Relaxed point defects in Sn2WO5 (P21/c)

Each is one defect in a periodic cell, named by the atoms that it adds and removes. Nearby atoms may have rearranged, and its site needn't be the most stable one. Unless it was free, the lattice is the bulk crystal's, which may come from another functional.

One interstitial Si atom (O80SiSn32W16, charge +2), loosely relaxed in HSE06:
129
Lattice="4.3439 0 -9.6803 0 13.6506 0 11.5424 0 9.6133" pbc="T T T"
O 4.241 9.244 -9.241
Sn 4.326 2.069 -8.655
O 5.902 10.567 -7.623
Sn 6.667 12.677 -7.297
O 5.835 7.996 -6.967
O 4.501 3.216 -6.871
Sn 4.597 5.38 -6.783
O 3.888 0.797 -6.068
W 6.001 9.388 -5.878
O 6.39 5.176 -5.694
O 7.854 9.47 -5.695
O 4.238 9.922 -5.528
Sn 8.298 2.008 -5.29
W 4.122 2.27 -5.199
O 6.343 11.337 -5.083
O 2.384 2.936 -4.976
O 5.962 2.385 -4.688
O 9.92 10.67 -4.715
W 8.201 11.387 -4.521
O 4.412 4.342 -4.346
Sn 3.963 11.678 -4.268
O 5.95 8.482 -4.222
O 8.009 3.831 -4.125
W 6.258 4.424 -3.888
Sn 10.184 4.801 -3.852
Sn 2.15 4.785 -3.847
O 8.435 12.846 -3.631
O 3.96 1.474 -3.411
O 6.479 5.95 -3.049
Sn 7.706 8.143 -2.972
O 7.777 10.389 -2.932
Sn 4.385 8.15 -2.708
Sn 12.377 8.168 -2.688
O 12.119 10.295 -2.672
O 4.026 10.242 -2.617
Sn 5.772 1.38 -2.298
O 5.961 3.511 -2.208
O 10.268 3.625 -2.067
Sn 2.421 1.264 -1.96
Sn 10.397 1.401 -1.982
O 2.282 3.593 -2.045
O 11.669 12.741 -1.875
O 3.433 12.599 -1.76
O 6.153 8.341 -1.566
O 14.088 8.369 -1.416
O 9.688 6.059 -1.259
O 1.849 6.038 -1.182
Sn 7.905 11.556 -1.126
W 11.794 11.234 -1.009
O 12.182 1.68 -0.854
W 3.773 11.11 -0.887
O 4.192 1.599 -0.832
O 10.031 10.675 -0.828
O 2.021 10.411 -0.556
O 13.693 11.047 -0.552
O 5.623 11.088 -0.582
Sn 6.144 4.797 -0.466
Sn 13.982 4.882 -0.479
W 2.017 4.447 -0.396
W 9.93 4.572 -0.418
O 8.177 3.902 -0.181
O 4.154 9.048 -0.152
O 0.26 3.944 -0.062
O 12.023 9.226 -0.098
O 7.729 9.72 0.017
O 3.837 4.372 0.141
O 11.786 4.457 0.067
W 5.989 9.028 0.296
Sn 9.762 8.817 0.424
W 13.804 8.98 0.408
O 2.243 2.519 0.538
O 10.208 2.524 0.516
Sn 2.038 7.711 0.451
Si 0.803 10.617 0.572
O 5.871 2.945 0.723
O 13.823 3.05 0.721
O 3.698 11.93 0.847
O 11.716 11.986 0.756
W 4.124 2.359 0.938
W 12.063 2.411 0.925
Sn 8.044 2.04 0.999
O 6.268 7.533 1.105
O 13.764 7.465 1.215
O 9.775 5.324 1.382
O 1.891 5.498 1.384
O 4.304 0.847 1.806
O 12.312 0.905 1.78
Sn 5.581 12.209 1.852
Sn 13.476 12.318 1.899
O 5.707 9.983 1.953
O 13.67 10.016 2.007
O 9.904 10.158 2.129
Sn 10.137 12.292 2.202
O 3.8 3.275 2.636
O 11.746 3.336 2.6
Sn 3.665 5.378 2.644
Sn 11.534 5.47 2.555
O 8.095 3.236 2.767
Sn 8.199 5.458 2.821
O 9.496 7.73 2.996
O 11.925 12.153 3.32
O 4.095 12.191 3.394
O 7.545 0.801 3.6
Sn 5.778 8.859 3.762
W 9.67 9.255 3.826
Sn 13.68 8.932 3.862
O 9.962 5.192 3.97
O 7.884 9.784 4.069
Sn 11.806 2.035 4.334
O 11.519 9.418 4.256
W 7.745 2.302 4.424
O 5.985 2.952 4.642
O 9.897 11.33 4.6
O 9.583 2.453 4.941
O 13.491 10.825 4.993
W 11.733 11.488 5.168
Sn 7.654 11.623 5.271
O 7.999 4.381 5.359
O 11.621 3.877 5.557
O 9.601 8.574 5.649
W 9.86 4.519 5.768
O 11.944 13.037 5.896
O 7.582 1.571 6.234
O 10.103 6.033 6.593
Sn 11.346 8.455 6.853
O 11.321 10.674 6.852
Sn 9.388 1.496 7.338
O 9.552 3.623 7.463
Sn 11.012 12.214 8.493

One interstitial Si atom (O80SiSn32W16, charge +1, atomic moments summing to 1 μB), loosely relaxed in HSE06:
129
Lattice="4.3439 0 -9.6803 0 13.6506 0 11.5424 0 9.6133" pbc="T T T"
Sn 4.299 2.08 -8.682
O 6.355 10.127 -7.538
Sn 6.539 12.255 -7.463
O 4.512 3.385 -7.008
Sn 4.676 5.676 -6.852
O 5.92 7.695 -6.739
O 8.314 12.115 -6.329
O 3.807 0.947 -6.055
W 6.116 9.201 -5.846
O 6.433 5.216 -5.674
O 4.316 9.761 -5.629
O 7.946 9.321 -5.445
Sn 8.286 2.01 -5.349
W 4.143 2.696 -5.289
O 2.37 3.188 -5.043
O 6.333 11.208 -5.013
Si 2.984 0.278 -4.753
O 9.944 10.743 -4.741
O 5.906 2.471 -4.646
W 8.203 11.379 -4.51
Sn 4.122 11.44 -4.381
O 4.448 4.51 -4.28
O 8.035 3.809 -4.135
O 5.984 8.441 -4.079
W 6.309 4.501 -3.884
Sn 10.13 4.76 -3.855
Sn 2.057 4.908 -3.742
O 8.409 12.883 -3.696
O 3.739 1.341 -3.587
O 6.613 5.965 -2.98
Sn 7.769 8.208 -2.905
O 7.836 10.453 -2.864
O 4.191 10.246 -2.696
O 12.134 10.345 -2.715
Sn 4.439 8.127 -2.61
Sn 12.32 8.21 -2.638
Sn 5.688 1.391 -2.397
O 5.966 3.524 -2.224
O 2.271 3.606 -2.057
O 10.239 3.597 -2.067
Sn 10.377 1.352 -2
O 3.674 12.678 -1.942
O 11.632 12.778 -1.893
Sn 2.259 1.441 -1.806
O 6.201 8.351 -1.473
O 14.096 8.359 -1.498
O 1.75 6.031 -1.267
O 9.679 6.037 -1.258
Sn 7.958 11.606 -1.063
W 3.887 11.228 -0.99
W 11.842 11.268 -1.032
O 4.167 1.679 -0.927
O 12.135 1.647 -0.831
O 2.128 10.614 -0.8
O 10.074 10.674 -0.818
O 5.743 11.144 -0.599
O 13.693 11.155 -0.607
Sn 6.096 4.813 -0.49
Sn 13.972 4.836 -0.486
W 9.897 4.544 -0.423
W 1.957 4.562 -0.378
O 0.207 3.939 -0.152
O 8.142 3.896 -0.187
O 4.177 9.209 -0.18
O 12.102 9.239 -0.195
O 3.809 4.404 0.089
O 11.74 4.423 0.082
O 15.706 9.735 0.087
O 7.773 9.765 0.104
W 6.026 9.108 0.334
W 13.949 9.106 0.31
Sn 1.891 8.817 0.409
Sn 9.852 8.837 0.382
O 2.221 2.484 0.457
O 10.156 2.5 0.524
O 5.845 2.97 0.691
O 13.773 3.009 0.73
O 3.754 12.003 0.754
O 11.724 12.009 0.757
W 4.092 2.387 0.895
W 12.004 2.397 0.944
Sn 7.982 2.041 0.982
O 14.16 7.612 1.149
O 6.25 7.621 1.179
O 9.734 5.292 1.392
O 1.865 5.372 1.392
O 4.305 0.87 1.738
O 12.206 0.908 1.839
Sn 5.541 12.285 1.913
Sn 13.47 12.254 1.94
O 13.594 10.04 1.969
O 5.665 10.051 1.98
O 9.959 10.125 2.121
Sn 10.149 12.253 2.176
Sn 3.651 5.427 2.548
O 3.774 3.288 2.584
O 11.709 3.352 2.615
Sn 11.487 5.475 2.552
O 8.063 3.206 2.773
Sn 8.17 5.456 2.822
O 9.42 7.694 2.932
O 11.895 12.092 3.359
O 7.544 0.763 3.599
Sn 13.676 8.86 3.749
Sn 5.823 8.879 3.76
W 9.648 9.196 3.802
O 9.933 5.185 3.999
O 7.889 9.822 4.001
O 11.509 9.302 4.217
Sn 11.826 2.088 4.358
W 7.741 2.263 4.424
O 5.966 2.882 4.644
O 9.915 11.195 4.67
O 9.587 2.425 4.926
O 13.542 10.726 4.929
W 11.75 11.341 5.163
Sn 7.696 11.651 5.236
O 7.958 4.312 5.354
O 11.594 3.908 5.594
O 9.527 8.464 5.58
W 9.797 4.457 5.783
O 11.815 12.814 6.053
O 7.593 1.534 6.241
O 9.964 5.964 6.651
Sn 11.301 8.161 6.73
O 11.458 10.363 6.805
Sn 9.356 1.387 7.41
O 9.534 3.523 7.464
Sn 11.544 11.578 8.571

One interstitial Si atom (O80SiSn32W16), loosely relaxed in HSE06:
129
Lattice="4.3439 0 -9.6803 0 13.6506 0 11.5424 0 9.6133" pbc="T T T"
Sn 4.389 2.076 -8.651
O 6.33 10.173 -7.529
Sn 6.554 12.274 -7.528
O 4.515 3.25 -6.874
Sn 4.626 5.532 -6.823
O 5.601 7.79 -6.761
O 8.312 12.047 -6.35
O 3.919 0.826 -6.068
W 5.902 9.293 -5.87
O 4.18 9.965 -5.666
O 6.393 5.239 -5.637
O 7.744 9.293 -5.399
Sn 8.258 1.991 -5.257
W 4.144 2.323 -5.238
O 2.392 2.961 -4.993
O 6.272 11.274 -5.009
O 5.997 2.428 -4.721
O 9.862 10.547 -4.738
W 8.136 11.272 -4.558
Sn 3.986 11.79 -4.481
O 4.413 4.348 -4.287
O 8.03 3.838 -4.102
O 5.76 8.46 -4.127
W 6.26 4.435 -3.876
Sn 2.204 4.788 -3.801
Sn 10.159 4.761 -3.828
O 8.436 12.733 -3.666
O 3.996 1.581 -3.419
Sn 7.609 8.105 -3.153
O 6.47 5.931 -2.989
O 7.789 10.33 -2.887
O 4.141 10.456 -2.813
Sn 4.152 8.322 -2.716
O 12.055 10.261 -2.714
Sn 12.308 8.094 -2.543
Sn 5.757 1.38 -2.28
O 5.983 3.506 -2.186
Sn 10.383 1.347 -1.982
Sn 2.442 1.366 -1.982
O 2.332 3.619 -2.011
O 10.253 3.588 -2.047
O 3.696 12.865 -1.961
O 11.57 12.737 -1.948
O 6.097 8.276 -1.604
O 14.142 8.401 -1.441
O 9.654 6.02 -1.232
O 1.85 6.055 -1.18
Sn 8.06 11.6 -1.212
W 11.807 11.242 -1.061
W 3.745 11.324 -1.102
O 2.031 10.885 -0.959
O 4.209 1.646 -0.819
O 12.144 1.635 -0.829
O 10.023 10.614 -0.841
O 5.74 11.092 -0.686
O 13.62 11.19 -0.635
Sn 14.015 4.834 -0.468
O 4.036 9.3 -0.497
W 2.015 4.546 -0.356
W 9.903 4.528 -0.4
Sn 6.094 4.794 -0.447
O 8.155 3.868 -0.161
O 12.087 9.25 -0.167
O 0.25 3.955 -0.096
W 5.998 9.259 -0.04
O 7.749 9.714 0.045
O 11.75 4.427 0.099
O 3.852 4.391 0.166
O 15.646 9.876 0.175
W 13.986 9.134 0.342
Sn 9.955 8.8 0.394
O 10.177 2.496 0.536
O 2.252 2.487 0.565
O 13.795 3.004 0.725
O 3.781 12.022 0.691
O 11.621 12.001 0.722
O 5.864 2.966 0.77
Sn 2.305 8.465 0.754
W 12.031 2.399 0.949
Sn 7.982 2.037 1.024
W 4.109 2.347 0.974
O 5.752 7.738 1.029
O 14.213 7.655 1.209
O 9.747 5.271 1.416
O 1.894 5.35 1.46
O 5.339 9.965 1.732
O 4.353 0.829 1.816
O 12.23 0.899 1.823
Sn 5.526 12.193 1.912
Sn 13.372 12.27 1.92
O 13.489 10.073 1.991
O 9.9 10.082 2.134
Sn 10.039 12.208 2.14
Si 4.723 8.428 2.252
O 11.743 3.33 2.629
Sn 3.648 5.373 2.637
Sn 11.519 5.456 2.559
O 3.79 3.241 2.675
O 8.081 3.227 2.802
Sn 8.216 5.435 2.871
O 9.507 7.637 2.969
O 11.77 12.129 3.329
O 7.54 0.787 3.611
Sn 13.649 8.941 3.757
W 9.634 9.151 3.836
O 9.974 5.154 4.012
O 7.82 9.674 3.997
O 11.47 9.329 4.254
Sn 11.862 2.016 4.354
W 7.754 2.274 4.459
Sn 6.037 8.471 4.544
O 5.994 2.913 4.692
O 9.808 11.184 4.655
O 13.43 10.834 4.914
O 9.597 2.398 4.953
W 11.66 11.406 5.159
Sn 7.588 11.542 5.204
O 8.012 4.32 5.387
O 11.634 3.83 5.582
O 9.497 8.44 5.622
W 9.872 4.429 5.806
O 11.812 12.925 5.958
O 7.599 1.523 6.264
O 10.096 5.932 6.668
Sn 11.313 8.254 6.777
O 11.355 10.477 6.818
Sn 9.369 1.375 7.421
O 9.576 3.508 7.488
Sn 11.479 11.643 8.637
